Relaxed structures: amorphous Hf91Sc9 oxide

A learned potential made each cell by melting and quenching, and DFT then relaxed it at 0 K.

A cell of the glass, with its volume free (Hf31O68Sc4), relaxed in r2SCAN+rVV10:
103
Lattice="10.8447 0 0 0 10.8447 0 0 0 10.8447" pbc="T T T"
Hf 5.773 6.112 0.039
Hf 3.494 1.443 0.098
O 7.84 6.824 0.069
O 2.604 3.244 0.166
O 2.669 8.53 0.335
O 1.929 0.15 0.546
Sc 6.592 0.435 0.55
O 3.969 5.374 0.644
O 9.314 0.933 0.83
O 8.851 4.102 0.878
O 4.543 0.125 1.297
Hf 10.221 2.647 1.268
O 10.166 6.533 1.33
O 8.818 8.971 1.349
O 6.454 2.335 1.559
Hf 10.469 10.294 1.667
O 1.899 6.188 1.828
O 6.579 5.624 1.953
O 0.863 3.723 2.094
Hf 2.961 4.266 2.068
Hf 8.313 7.042 2.077
Hf 3.11 9.691 2.08
O 3.72 2.375 2.164
O 0.385 1.207 2.484
Hf 7.414 3.73 2.583
O 1.155 9.311 2.611
O 6.788 0.117 2.727
O 3.898 7.999 2.747
O 6.679 8.12 2.68
Hf 0.122 5.427 2.859
O 9.076 2.665 3.046
Hf 5.2 1.358 3.069
O 8.891 5.37 3.21
O 4.204 5.355 3.285
O 9.652 10.219 3.523
Hf 5.521 6.798 3.652
Hf 7.684 9.557 3.767
O 4.03 10.645 3.815
Hf 2.584 6.883 3.921
O 1.943 4.918 3.954
O 8.907 7.805 4.048
O 6.031 2.956 4.062
O 0.478 6.982 4.118
Hf 10.755 2.042 4.261
Hf 0.187 8.99 4.485
O 6.745 5.551 4.608
O 10.5 4.151 4.757
O 2.227 8.767 4.884
O 6.076 8.941 5.137
O 1.677 2.465 5.211
Hf 8.759 5.841 5.219
O 4.175 7.123 5.189
O 0.489 0.168 5.42
Hf 4.029 9.332 5.564
O 8.197 10.195 5.669
O 9.458 1.858 5.76
Hf 5.536 4.092 5.821
Hf 1.479 4.473 5.873
O 3.55 4.391 6.13
O 7.869 4.343 6.406
O 1.823 6.43 6.491
O 10.606 8.735 6.451
O 3.539 0.24 6.582
O 8.073 7.129 6.574
Hf 9.731 0.04 6.742
Sc 1.83 1.238 6.806
O 10.272 5.51 6.752
O 5.644 2.485 6.941
Hf 7.215 8.927 6.949
O 5.622 5.62 7.132
Hf 9.454 3.398 7.208
Sc 3.753 6.315 7.339
O 4.153 8.383 7.383
O 0.716 3.246 7.47
Hf 0.172 7.203 7.592
O 5.909 10.281 7.86
Hf 4.79 1.146 8.044
O 9.047 1.586 8.074
Sc 7.339 5.743 8.078
O 8.8 9.619 8.127
O 0.576 0.139 8.263
O 2.914 2.029 8.638
O 6.8 7.848 8.699
O 8.94 4.45 8.846
O 2.753 5.232 8.839
O 1.537 7.825 8.996
O 9.609 7.198 9.123
Hf 4.967 8.953 9.229
Hf 1.675 3.617 9.297
O 3.545 10.439 9.36
O 6.373 4.896 9.639
Hf 9.785 0.719 9.674
O 4.355 7.089 9.702
Hf 1.668 9.709 9.748
O 5.305 1.439 9.995
O 7.935 10.797 10.039
Hf 8.254 8.765 10.052
O 0.022 2.434 10.152
O 0.705 5.267 10.227
Hf 9.571 5.564 10.402
O 10.545 9.745 10.438
Hf 2.472 6.531 10.59
O 6.231 9.175 10.785

A cell of the glass, with its volume free (Hf31O65Sc2), relaxed in r2SCAN+rVV10:
98
Lattice="10.6587 0 0 0 10.6587 0 0 0 10.6587" pbc="T T T"
O 5.102 1.724 0
O 1.039 4.595 0.031
O 6.417 9.908 0.144
Hf 6.81 4.896 0.189
Hf 3.01 5.436 0.217
O 7.133 6.914 0.295
O 4.865 4.324 0.506
O 4.075 7.159 0.496
O 3.351 9.591 0.521
O 2.811 2.524 0.705
O 8.82 4.873 0.713
O 8.096 1.079 1.126
Hf 8.964 2.905 1.216
Hf 9.068 6.882 1.267
O 0.143 2.58 1.873
Hf 5.131 2.584 1.858
O 8.757 8.724 1.944
O 6.852 3.597 2.047
Hf 7.309 10.064 2.004
O 2.578 5.147 2.187
Hf 3.954 8.42 2.156
Sc 1.969 3.183 2.429
O 5.547 0.732 2.462
O 10.525 6.522 2.64
O 1.954 8.153 2.607
O 5.902 8.651 2.83
O 7.784 6.257 2.966
O 8.882 3.103 3.343
O 3.787 2.789 3.361
O 3.58 9.978 3.542
O 1.226 0.953 3.635
Hf 1.728 6.313 3.584
O 4.149 7.015 3.707
O 7.441 10.533 3.942
Hf 1.627 9.714 4.032
O 1.175 3.954 4.106
Hf 10.496 2.301 4.21
O 5.61 4.841 4.201
Hf 6.268 6.986 4.16
Hf 7.386 3.934 4.34
Hf 9.348 6.952 4.304
Hf 5.396 10.611 4.396
O 10.345 8.789 4.727
O 6.095 2.302 4.762
O 7.783 8.111 4.952
O 0.27 6.049 5.09
O 2.073 7.833 5.11
Hf 4.228 3.571 5.178
O 9.459 0.993 5.272
O 8.129 5.608 5.338
O 3.025 5.305 5.449
O 5.014 8.843 5.519
Hf 8.658 9.904 5.57
Hf 3.875 7.183 5.873
O 10.268 3.372 5.978
O 1.788 10.173 6.045
O 4.353 0.801 6.053
O 2.47 2.867 6.113
O 5.706 6.386 6.189
Hf 1.181 4.593 6.25
O 6.796 10.481 6.35
O 7.692 3.51 6.511
Hf 6.559 1.824 6.762
Hf 0.962 8.392 6.857
Hf 2.504 1.109 7.063
O 5.073 3.31 7.05
O 9.904 9.501 7.217
Hf 7.319 5.683 7.318
O 0.769 6.426 7.439
Sc 5.068 9.829 7.388
O 3.077 7.947 7.493
Hf 9.432 3.04 7.794
O 0.536 1.397 7.88
O 7.765 7.476 7.905
O 8.196 1.452 8.035
O 0.716 3.959 8.217
O 5.69 1.056 8.424
O 9.016 4.964 8.356
O 3.402 10.35 8.548
O 3.005 2.158 8.802
O 1.178 9.064 8.798
O 6.172 5.027 8.894
O 5.329 8.481 8.861
Hf 10.454 10.489 8.968
Hf 4.784 3.372 9.082
O 3.366 4.682 9.052
Hf 0.16 5.835 9.255
Hf 3.211 8.336 9.502
O 8.557 10.01 9.549
Hf 7.245 8.365 9.589
Hf 7.188 0.99 9.869
O 9.821 2.457 9.91
Hf 1.175 2.73 9.854
O 1.901 6.846 9.897
O 7.231 3.033 10.112
O 9.711 7.271 10.104
O 1.242 0.676 10.298
Hf 3.308 0.717 10.348

A cell of the glass, with its volume free (Hf30O66Sc4), relaxed in r2SCAN+rVV10:
100
Lattice="10.6678 0 0 0 10.6678 0 0 0 10.6678" pbc="T T T"
O 7.3 1.581 0.012
O 2.232 10.612 0.043
O 3.837 3.604 0.077
O 9.448 8.872 0.159
O 0.937 5.26 0.35
O 8.499 6.401 0.322
O 6.588 4.09 0.488
Sc 10.643 7.215 0.517
O 7.023 9.417 0.482
Hf 2.833 1.868 0.739
Hf 2.942 5.239 0.793
Hf 8.592 10.599 0.796
O 4.196 9.052 0.871
O 1.73 8.139 1.075
Hf 0.014 3.171 1.416
O 9.16 1.708 1.891
O 2.024 3.533 1.903
O 1.097 1.199 2.046
Hf 7.435 3.008 1.966
O 4.18 6.077 2.065
Hf 2.203 9.859 2.065
O 9.096 4.242 2.151
Hf 8.303 6.061 2.488
O 6.919 7.546 2.468
Hf 4.91 7.93 2.471
O 3.472 0.97 2.633
O 10.084 7.03 2.573
O 8.522 10.106 2.746
O 0.531 9.547 3.036
O 6.291 1.847 3.062
O 6.776 4.662 3.149
O 3.278 8.801 3.42
Hf 10.123 0.61 3.551
O 0.055 2.778 3.642
O 5.817 9.613 3.564
O 3.698 3.713 3.676
Hf 2.148 2.43 3.759
Hf 7.638 8.756 4.026
Hf 5.091 0.728 4.123
Hf 5.026 4.951 4.204
O 4.951 7.005 4.334
Hf 0.259 7.898 4.255
O 1.873 6.617 4.498
O 8.306 6.795 4.55
O 1.102 0.907 4.805
O 9.51 9.389 4.873
O 10.367 4.888 5.101
O 9.075 1.329 5.173
O 3.509 1.589 5.262
Hf 3.356 7.804 5.384
O 1.557 8.965 5.56
Hf 10.232 2.962 5.735
O 1.7 3.443 5.667
O 5.506 3.606 5.672
O 6.12 0.753 5.869
O 3.973 9.78 5.877
O 3.702 5.271 6.043
O 7.229 9.053 5.994
O 10.499 7.157 6.123
O 8.365 3.814 6.19
Hf 1.436 5.482 6.198
Hf 2.189 0.128 6.295
Hf 8.961 5.821 6.322
Hf 8.869 10.311 6.634
Hf 6.802 2.515 6.718
Hf 3.562 3.135 6.72
O 4.951 7.527 6.894
O 0.124 0.017 7.086
Hf 5.568 9.419 7.081
O 2.353 7.13 7.197
O 8.066 1.18 7.639
O 10.585 5.153 7.588
Sc 0.536 8.453 7.553
O 2.433 1.645 7.666
O 5.084 2.269 7.907
O 10.467 2.552 7.931
O 9.204 8.84 7.982
O 2.529 4.499 8.052
Hf 4.036 6.137 8.087
O 8.182 6.358 8.14
O 1.957 9.757 8.253
O 7.301 3.458 8.633
O 6.793 9.764 8.676
O 4.314 9.258 8.833
Sc 0.988 0.838 8.929
O 5.283 4.802 8.856
Sc 0.687 4.172 9.099
Hf 8.859 2.216 9.197
O 0.803 7.694 9.384
Hf 8.004 8.227 9.505
Hf 7.18 5.429 9.642
O 6.243 7.161 9.689
Hf 5.55 2.892 9.792
O 3.307 6.604 9.936
Hf 2.559 8.611 9.871
O 9.854 0.681 10.004
O 1.287 2.485 10.28
O 9.627 3.672 10.32
Hf 5.407 10.074 10.258
O 4.625 1.224 10.566

A cell of the glass, with its volume free (Hf31O65Sc2), relaxed in r2SCAN+rVV10:
98
Lattice="10.6187 0 0 0 10.6187 0 0 0 10.6187" pbc="T T T"
O 2.705 10.028 0.036
Hf 3.3 3.502 0.075
O 4.752 2.002 0.243
O 10.269 5.258 0.442
O 4.942 4.482 0.791
O 2.401 5.176 0.789
O 10.037 2.521 0.938
Hf 4.134 6.365 0.929
O 7.83 5.054 1.043
O 5.653 7.689 0.999
Hf 1.676 8.73 1.141
O 10.32 9.72 1.255
O 5.262 10.327 1.311
Hf 3.537 0.803 1.421
O 7.531 9.289 1.781
O 7.249 2.164 1.981
O 2.841 2.749 2.07
Sc 6.341 4.074 2.122
Hf 9.501 5.678 2.234
O 2.81 7.425 2.237
O 0.104 7.485 2.534
O 2.342 10.224 2.559
Hf 6.615 0.398 2.731
Hf 9.192 2.347 2.706
O 5.284 5.92 2.836
Hf 9.272 9.023 2.885
Hf 6.222 7.77 2.954
O 0.552 4.991 3.214
O 8.266 7.062 3.176
O 8.871 0.424 3.268
O 4.672 0.949 3.357
O 8.497 4.243 3.36
Hf 1.937 3.43 3.67
Hf 1.653 6.744 3.745
O 4.656 8.718 3.873
O 0.163 2.396 4.002
O 5.619 3.589 3.997
O 2.958 5.191 4.168
O 7.071 9.369 4.209
O 1.79 8.614 4.501
Hf 3.129 10.127 4.468
O 7.039 1.366 4.614
O 2.552 1.748 4.72
Hf 4.832 5.155 4.942
O 6.217 6.784 4.937
Sc 7.92 5.498 5.039
O 9.793 9.315 4.96
Hf 5.148 1.879 5.261
Hf 8.26 10.568 5.478
O 0.769 6.763 5.645
O 4.714 10.588 5.748
Hf 5.556 8.656 5.844
Hf 0.801 1.779 5.967
O 4.068 3.41 6.023
O 9.212 4.146 6.003
O 1.263 3.885 6.087
O 1.57 10.55 6.106
O 8.881 6.644 6.32
O 3.689 8.255 6.325
Hf 0.745 8.725 6.34
O 9.374 1.408 6.422
O 6.682 4.54 6.383
Hf 10.561 5.413 6.81
O 7.306 9.416 6.809
O 4.15 5.655 6.932
O 6.416 1.835 7.019
Hf 8.066 2.961 7.141
Hf 2.807 4.103 7.48
O 5.991 7.314 7.455
O 1.611 1.993 7.82
Hf 8.003 7.723 7.795
O 9.848 8.785 7.802
O 1.894 5.987 7.949
O 1.938 8.901 8.094
Hf 5.771 5.239 8.215
Hf 3.635 7.593 8.249
O 4.096 0.903 8.28
O 9.481 3.186 8.683
O 10.01 5.84 8.669
Hf 2.384 0.177 8.752
O 4.322 3.638 8.788
O 7.003 3.572 8.937
Hf 5.652 1.817 9.04
O 7.485 6.07 8.956
O 4.752 8.995 9.118
O 0.197 0.396 9.289
O 1.629 3.965 9.359
O 4.576 6.186 9.501
O 6.888 0.463 9.719
O 7.988 8.573 9.688
Hf 0.376 2.325 9.786
Hf 8.636 4.756 9.848
Hf 9.811 9.369 9.845
Hf 1.19 6.021 9.916
O 2.673 7.444 10.321
O 0.291 7.852 10.345
Hf 6.182 9.322 10.417
O 2.21 1.73 10.463
